Relaxed structures: In0.3125Ga0.6875As0.75Sb0.25/Al0.5Ga0.5As0.25Sb0.75 on InP(001)

Each layer is strained to the substrate's lattice, and an alloy is one quasirandom cell.

A superlattice of the two layers (Al10As23Ga29In9Sb25), relaxed in r2SCAN:
96
Lattice="8.3226 0 0 0 8.3226 0 0 0 36.1669" pbc="T T T"
Ga 4.17 0.075 0.629
Ga 4.101 4.051 0.623
Ga 0.065 4.168 0.692
In 8.275 8.296 0.778
As 2.217 0.037 2.071
As 2.108 4.106 2.065
Sb 6.214 4.212 2.18
As 6.065 8.274 2.181
In 2.226 6.251 3.576
In 2.127 2.046 3.715
Ga 6.065 6.356 3.683
In 6.199 1.973 3.813
Sb 8.246 6.388 5.107
As 0.027 1.895 5.263
As 4.213 6.292 5.286
As 4.138 2.054 5.39
In 8.309 4.091 6.609
Ga 4.175 4.193 6.604
Ga 0.004 0.031 6.837
Ga 4.16 8.319 6.783
As 2.092 0.002 8.19
As 6.233 0.012 8.208
Sb 2.177 4.174 8.24
Sb 6.144 4.16 8.262
Ga 2.122 1.974 9.67
Ga 6.202 1.983 9.69
Ga 6.213 6.348 9.679
Ga 2.108 6.363 9.661
As 0.003 2.107 10.985
As 0.013 6.222 10.968
As 4.16 2.005 11.091
As 4.147 6.317 11.075
Ga 0.065 4.176 12.338
Ga 4.096 4.16 12.344
Ga 4.165 8.321 12.534
In 8.296 8.311 12.542
As 2.087 4.146 13.749
As 2.178 0.018 13.931
Sb 6.233 4.233 13.855
As 6.124 8.252 14.014
In 2.112 2.126 15.447
In 2.164 6.197 15.381
In 6.222 2.038 15.536
Ga 6.136 6.296 15.461
As 0.026 2.088 17.041
As 4.229 6.238 16.991
Sb 8.241 6.255 17.005
As 4.145 2.095 17.089
Ga 4.183 4.188 18.391
Ga 4.173 8.306 18.397
Al 0.001 0.126 18.484
Ga 8.305 4.069 18.46
Sb 2.121 0.026 20.004
Sb 2.106 4.146 19.966
Sb 6.219 4.122 20.012
Sb 6.214 0.041 20.051
Ga 2.069 6.234 21.5
Ga 6.256 6.215 21.538
Al 2.205 2.098 21.616
Ga 6.127 2.11 21.666
Sb 0.017 2.108 23.108
As 4.141 2.124 23.121
Sb 0.022 6.212 23.109
Sb 4.144 6.225 23.056
Al 4.158 0.1 24.503
Ga 4.097 4.105 24.604
Al 0.003 0 24.655
Al 0.128 4.156 24.755
Sb 2.137 0.004 26.161
Sb 6.186 0.008 26.163
As 2.163 4.145 26.156
Sb 6.207 4.151 26.156
Al 2.196 2.179 27.644
Al 2.201 6.132 27.63
Ga 6.128 6.233 27.72
Al 6.125 2.085 27.751
Sb 0.025 2.108 29.146
As 4.137 6.224 29.146
As 4.132 2.09 29.155
Sb 0.014 6.209 29.157
Ga 4.154 4.162 30.527
Ga 4.137 8.314 30.525
Al 0.013 0.014 30.702
Ga 8.32 4.142 30.752
Sb 2.137 0.027 32.207
Sb 6.177 0.014 32.191
Sb 2.152 4.128 32.2
Sb 6.162 4.135 32.186
Ga 2.131 6.237 33.703
Ga 6.19 6.221 33.721
Al 2.217 2.076 33.848
Ga 6.096 2.088 33.806
Sb 8.295 2.133 35.244
Sb 0.01 6.173 35.202
As 4.169 2.062 35.337
Sb 4.148 6.228 35.323
